Relaxed structures: Fm-3m Pt(111) on P63/mmc TiSe(10-10)

17 cells of Pt(111) on 5 of TiSe(10-10), with [2-31] along [1-21-3]; the film is strained by +3.1% and −1.9% in the plane and −0.7% along its normal. The learned potential PET-MAD placed the film on the substrate, for up to three pairs of terminations. DFT then relaxed up to 6 Å on each side of the interface, with the rest of the substrate held and the rest of the film rigid, and the same atoms of each slab alone.

The interface (Pt102Se40Ti40), relaxed in r2SCAN+rVV10:
182
Lattice="3.4147 6.7532 0 -13.6588 6.7532 0 0 0 38.4" pbc="T T F"
Se -0.001 1.687 7.135
Se -10.245 8.441 7.135
Se -6.831 8.441 7.135
Se -3.416 8.441 7.135
Se -0.001 8.441 7.135
Ti -5.123 3.178 8.414
Ti -1.709 3.178 8.414
Ti -11.954 6.948 8.416
Ti -8.539 6.948 8.416
Ti -5.125 6.948 8.416
Ti -1.71 6.948 8.416
Ti 1.705 6.948 8.416
Ti -11.953 9.931 8.414
Ti -8.538 9.931 8.414
Ti -5.123 9.931 8.414
Se -10.245 5.065 9
Se -6.83 5.065 9
Se -3.416 5.065 9
Se -0.001 5.065 9
Se -10.245 11.819 9
Se -1.712 1.69 10.325
Se -11.956 8.443 10.325
Se -8.541 8.443 10.325
Se -5.126 8.443 10.325
Se -1.712 8.443 10.325
Ti -6.833 3.418 11.121
Ti -3.418 3.418 11.121
Ti -0.003 3.418 11.121
Ti -10.247 6.711 11.118
Ti -6.833 6.711 11.118
Ti -3.418 6.711 11.118
Ti -0.003 6.711 11.118
Ti -10.247 10.171 11.121
Ti -6.833 10.171 11.121
Ti -10.247 13.464 11.118
Se -8.539 5.067 12.128
Se -5.124 5.067 12.128
Se -1.709 5.067 12.128
Se 1.705 5.067 12.128
Se -8.539 11.82 12.128
Se -3.425 1.694 13.253
Se -0.004 1.684 13.254
Se -10.251 8.444 13.255
Se -6.834 8.448 13.254
Se -3.416 8.442 13.256
Ti -5.13 3.45 14.006
Ti -1.712 3.441 14
Ti 1.71 3.442 14.003
Ti -11.955 6.684 14.014
Ti -8.557 6.694 14.003
Ti -5.124 6.692 14.003
Ti -1.715 6.687 14.004
Ti 1.685 6.691 14.002
Ti -8.545 10.202 14.013
Ti -5.11 10.198 14.007
Se -6.838 5.088 14.963
Se -3.419 5.066 14.97
Se -0.006 5.056 14.961
Se -10.26 11.828 14.974
Se -6.827 11.811 14.976
Se -1.703 3.227 16.738
Se -5.151 3.289 16.746
Se -8.556 6.914 16.745
Se -5.128 6.909 16.741
Se -1.7 6.861 16.743
Se 1.654 6.904 16.735
Se -11.961 9.988 16.746
Se -5.086 9.993 16.743
Se -11.947 6.862 16.755
Se -8.56 10.024 16.758
Ti -0.01 5.021 17.767
Ti -6.853 5.144 17.766
Ti -3.407 5.071 17.81
Ti -6.784 11.792 17.794
Ti -10.318 11.858 17.79
Ti -3.458 1.722 17.934
Ti -0.009 1.663 17.988
Ti -10.264 8.45 17.965
Ti -3.394 8.427 17.959
Ti -6.833 8.479 17.991
Pt -5.779 4.37 19.848
Pt -8.421 5.175 19.847
Pt -3.193 3.613 19.887
Pt 1.464 4.865 19.853
Pt -1.2 5.633 19.858
Pt -10.986 6.09 19.882
Pt -3.777 6.429 19.894
Pt -13.615 6.735 19.909
Pt -6.419 7.04 19.927
Pt -7.005 10.081 19.913
Pt -9.637 10.716 19.866
Pt -0.556 2.954 19.96
Pt 0.902 7.62 19.965
Pt -8.91 8.046 19.987
Pt -1.75 8.395 19.968
Pt -11.664 8.777 19.986
Pt -4.457 9.153 19.991
Pt -7.318 3.976 22.232
Pt -2.695 5.188 22.247
Pt -5.299 5.958 22.245
Pt -11.139 10.349 22.241
Pt -9.113 12.331 22.229
Pt 0.494 1.606 22.279
Pt -2.091 2.425 22.259
Pt -4.707 3.202 22.255
Pt -0.072 4.427 22.266
Pt 1.931 6.374 22.268
Pt -7.931 6.739 22.262
Pt -0.692 7.157 22.251
Pt -10.532 7.571 22.276
Pt -3.318 7.961 22.285
Pt -5.948 8.727 22.266
Pt -8.518 9.586 22.266
Pt -6.51 11.554 22.263
Pt -1.031 1.164 24.526
Pt -3.639 1.956 24.511
Pt 0.981 3.158 24.512
Pt -1.63 3.95 24.509
Pt -4.239 4.732 24.515
Pt -6.853 5.518 24.506
Pt 0.379 5.941 24.523
Pt -9.467 6.332 24.523
Pt -2.235 6.728 24.511
Pt -12.082 7.118 24.509
Pt -4.855 7.507 24.52
Pt -7.463 8.304 24.523
Pt -10.069 9.111 24.514
Pt -2.837 9.508 24.516
Pt -5.45 10.297 24.499
Pt -8.058 11.096 24.516
Pt -10.664 11.881 24.509
Pt -0.562 2.71 26.737
Pt -3.173 3.504 26.737
Pt -5.785 4.299 26.737
Pt 1.447 4.696 26.737
Pt -8.396 5.093 26.737
Pt -1.165 5.49 26.737
Pt -11.007 5.888 26.737
Pt -3.776 6.285 26.737
Pt -6.387 7.079 26.737
Pt 0.844 7.476 26.737
Pt -8.998 7.874 26.737
Pt -1.767 8.271 26.737
Pt -11.61 8.668 26.737
Pt -4.378 9.066 26.737
Pt -6.99 9.86 26.737
Pt -9.601 10.655 26.737
Pt -10.204 13.435 26.737
Pt 0.504 1.506 28.968
Pt -2.108 2.301 28.968
Pt -4.719 3.095 28.968
Pt -7.33 3.89 28.968
Pt -0.099 4.287 28.968
Pt -2.71 5.081 28.968
Pt -5.322 5.876 28.968
Pt 1.91 6.273 28.968
Pt -7.933 6.67 28.968
Pt -0.702 7.068 28.968
Pt -10.544 7.465 28.968
Pt -3.313 7.862 28.968
Pt -5.924 8.657 28.968
Pt -8.535 9.451 28.968
Pt -11.147 10.245 28.968
Pt -6.527 11.437 28.968
Pt -9.138 12.232 28.968
Pt -1.04 1.105 31.239
Pt -3.651 1.899 31.239
Pt 0.969 3.091 31.239
Pt -1.642 3.885 31.239
Pt -4.253 4.68 31.239
Pt -6.865 5.474 31.239
Pt 0.366 5.872 31.239
Pt -9.476 6.269 31.239
Pt -2.245 6.666 31.239
Pt -12.087 7.063 31.239
Pt -4.856 7.461 31.239
Pt -7.467 8.255 31.239
Pt -10.079 9.049 31.239
Pt -2.848 9.447 31.239
Pt -5.459 10.241 31.239
Pt -8.07 11.036 31.239
Pt -10.681 11.83 31.239

The strained slab of Fm-3m Pt(111) alone (Pt102), relaxed in r2SCAN+rVV10:
102
Lattice="3.4147 6.7532 0 -13.6588 6.7532 0 0 0 25.6" pbc="T T F"
Pt -0.531 2.862 7.227
Pt -3.142 3.658 7.227
Pt -5.754 4.452 7.227
Pt 1.478 4.848 7.227
Pt -8.365 5.246 7.227
Pt -1.134 5.643 7.227
Pt -10.976 6.041 7.227
Pt -3.745 6.437 7.227
Pt -13.588 6.835 7.227
Pt -6.356 7.232 7.227
Pt 0.875 7.629 7.227
Pt -8.967 8.027 7.227
Pt -1.736 8.424 7.227
Pt -11.579 8.822 7.227
Pt -4.348 9.218 7.227
Pt -6.959 10.012 7.227
Pt -9.57 10.808 7.227
Pt 0.516 1.629 9.482
Pt -2.095 2.424 9.482
Pt -4.706 3.218 9.482
Pt -7.317 4.012 9.482
Pt -0.086 4.41 9.483
Pt -2.697 5.205 9.483
Pt -5.309 5.999 9.482
Pt 1.922 6.396 9.482
Pt -7.92 6.793 9.482
Pt -0.689 7.191 9.482
Pt -10.531 7.588 9.482
Pt -3.3 7.985 9.482
Pt -5.911 8.78 9.482
Pt -8.523 9.574 9.483
Pt -11.134 10.368 9.482
Pt -6.514 11.56 9.482
Pt -9.125 12.355 9.482
Pt -1.04 1.194 11.697
Pt -3.651 1.989 11.697
Pt 0.969 3.18 11.697
Pt -1.642 3.975 11.697
Pt -4.253 4.77 11.697
Pt -6.865 5.564 11.697
Pt 0.366 5.961 11.697
Pt -9.476 6.358 11.697
Pt -2.245 6.756 11.697
Pt -12.087 7.153 11.697
Pt -4.856 7.55 11.697
Pt -7.467 8.345 11.697
Pt -10.079 9.139 11.697
Pt -2.847 9.537 11.697
Pt -5.459 10.331 11.697
Pt -8.07 11.125 11.697
Pt -10.681 11.919 11.697
Pt -0.579 2.751 13.913
Pt -3.19 3.545 13.913
Pt -5.801 4.34 13.913
Pt 1.43 4.737 13.913
Pt -8.412 5.134 13.913
Pt -1.181 5.531 13.913
Pt -11.024 5.928 13.913
Pt -3.793 6.326 13.913
Pt -6.404 7.12 13.913
Pt 0.827 7.517 13.913
Pt -9.015 7.915 13.913
Pt -1.784 8.312 13.913
Pt -11.626 8.709 13.913
Pt -4.395 9.106 13.913
Pt -7.006 9.901 13.913
Pt -9.618 10.695 13.913
Pt -10.22 13.476 13.913
Pt 0.487 1.547 16.144
Pt -2.124 2.342 16.144
Pt -4.736 3.136 16.144
Pt -7.347 3.93 16.144
Pt -0.116 4.328 16.144
Pt -2.727 5.122 16.144
Pt -5.338 5.917 16.144
Pt 1.893 6.314 16.144
Pt -7.949 6.711 16.144
Pt -0.718 7.109 16.144
Pt -10.561 7.506 16.144
Pt -3.329 7.903 16.144
Pt -5.941 8.697 16.144
Pt -8.552 9.492 16.144
Pt -11.163 10.286 16.144
Pt -6.543 11.478 16.144
Pt -9.155 12.273 16.144
Pt -1.056 1.145 18.414
Pt -3.667 1.94 18.414
Pt 0.952 3.132 18.414
Pt -1.659 3.926 18.414
Pt -4.27 4.721 18.414
Pt -6.881 5.515 18.414
Pt 0.35 5.912 18.414
Pt -9.493 6.31 18.414
Pt -2.261 6.707 18.414
Pt -12.104 7.104 18.414
Pt -4.873 7.501 18.414
Pt -7.484 8.296 18.414
Pt -10.095 9.09 18.414
Pt -2.864 9.488 18.414
Pt -5.475 10.282 18.414
Pt -8.087 11.077 18.414
Pt -10.698 11.871 18.414
